Relaxed crystal structures

Mg(SCN)2 (C2/m), relaxed in r2SCAN+rVV10:
{"group": "C2/m", "cell": {"a": 10.644, "b": 3.865, "c": 6.132, "beta": 103.93}, "sites": [["Mg", "2a", 0, 0, 0], ["N", "4i", 0.857, 0, 0.1701], ["C", "4i", 0.7571, 0, 0.2173], ["S", "4i", 0.6167, 0, 0.2826]]}

Ca(SCN)2 (C2/c), relaxed in r2SCAN+rVV10:
{"group": "C2/c", "cell": {"a": 9.595, "b": 6.375, "c": 7.706, "beta": 91.08}, "sites": [["Ca", "4e", 0, 0.0877, 0.25], ["N", "8f", 0.0559, 0.2151, 0.9507], ["C", "8f", 0.1166, 0.3626, 0.8988], ["S", "8f", 0.2025, 0.5607, 0.8244]]}

LiSCN (Pmmn), relaxed in r2SCAN+rVV10:
{"group": "Pmmn", "origin": 2, "cell": {"a": 5.466, "b": 3.671, "c": 5.892}, "sites": [["Li", "2b", 0.25, 0.75, 0.1818], ["N", "2a", 0.25, 0.25, 0.3657], ["C", "2a", 0.25, 0.25, 0.5657], ["S", "2a", 0.25, 0.25, 0.8414]]}

LiSCN (C2/m), relaxed in r2SCAN+rVV10:
{"group": "C2/m", "cell": {"a": 10.872, "b": 3.66, "c": 6.298, "beta": 106.74}, "sites": [["Li", "2a", 0, 0, 0], ["Li", "2d", 0, 0.5, 0.5], ["N", "4i", 0.0936, 0, 0.7293], ["C", "4i", 0.2044, 0, 0.7451], ["S", "4i", 0.3565, 0, 0.7663]]}

CuSCN (P63mc), relaxed in r2SCAN+rVV10:
{"group": "P6_3mc", "cell": {"a": 3.752, "c": 10.914}, "sites": [["Cu", "2b", "1/3", "2/3", 0], ["N", "2b", "1/3", "2/3", 0.172], ["C", "2b", "1/3", "2/3", 0.2787], ["S", "2b", "1/3", "2/3", 0.4309]]}

LiSCN (C2/m), relaxed in r2SCAN+rVV10:
{"group": "C2/m", "cell": {"a": 11.532, "b": 5.491, "c": 5.437, "beta": 131.88}, "sites": [["Li", "4i", 0.1094, 0, -0.0174], ["N", "4i", 0.1268, 0, 0.379], ["C", "4i", 0.2283, 0, 0.6681], ["S", "4i", 0.366, 0, 1.0681]]}

LiSCN (C2/m), relaxed in r2SCAN:
{"group": "C2/m", "cell": {"a": 11.596, "b": 5.649, "c": 5.588, "beta": 132.39}, "sites": [["Li", "4i", 0.112, 0, 0.9918], ["N", "4i", 0.1247, 0, 0.3723], ["C", "4i", 0.2236, 0, 0.6568], ["S", "4i", 0.3588, 0, 0.0497]]}

LiSCN (Cmcm), relaxed in r2SCAN+rVV10:
{"group": "Cmcm", "cell": {"a": 3.654, "b": 14.03, "c": 5.247}, "sites": [["Li", "4c", 0, 0.1362, 0.25], ["S", "4c", 0, 0.9031, 0.25], ["C", "4c", 0, 0.7878, 0.25], ["N", "4c", 0, 0.7035, 0.25]]}

LiSCN (Amm2), relaxed in r2SCAN+rVV10:
{"group": "Amm2", "cell": {"a": 4.095, "b": 3.585, "c": 12.159}, "sites": [["Li", "2a", 0, 0, 0], ["S", "2a", 0, 0, 0.7971], ["C", "2a", 0, 0, 0.6666], ["N", "2a", 0, 0, 0.5683]]}

LiSCN (C2/m), relaxed in r2SCAN+rVV10:
{"group": "C2/m", "cell": {"a": 9.902, "b": 5.981, "c": 4.715, "beta": 103.89}, "sites": [["Li", "4g", 0, 0.2184, 0], ["C", "4i", 0.2254, 0, 0.7725], ["N", "4i", 0.1244, 0, 0.8617], ["S", "4i", 0.3638, 0, 0.6434]]}

Sc(SCN)S (Pmmn), relaxed in r2SCAN+rVV10:
{"group": "Pmmn", "origin": 2, "cell": {"a": 5.086, "b": 3.556, "c": 12.422}, "sites": [["Sc", "2b", 0.25, 0.75, 0.0821], ["S", "2a", 0.25, 0.25, 0.9303], ["N", "2a", 0.25, 0.25, 0.1886], ["C", "2a", 0.25, 0.25, 0.2864], ["S", "2a", 0.25, 0.25, 0.4121]]}

Sc(SCN)S (P21/m), relaxed in r2SCAN+rVV10:
{"group": "P2_1/m", "cell": {"a": 5.098, "b": 3.568, "c": 11.071, "beta": 98.58}, "sites": [["Sc", "2e", 0.276, 0.75, 0.0945], ["S", "2e", 0.2244, 0.25, 0.9232], ["N", "2e", 0.3446, 0.25, 0.2154], ["C", "2e", 0.5189, 0.25, 0.3033], ["S", "2e", 0.7482, 0.25, 0.4138]]}
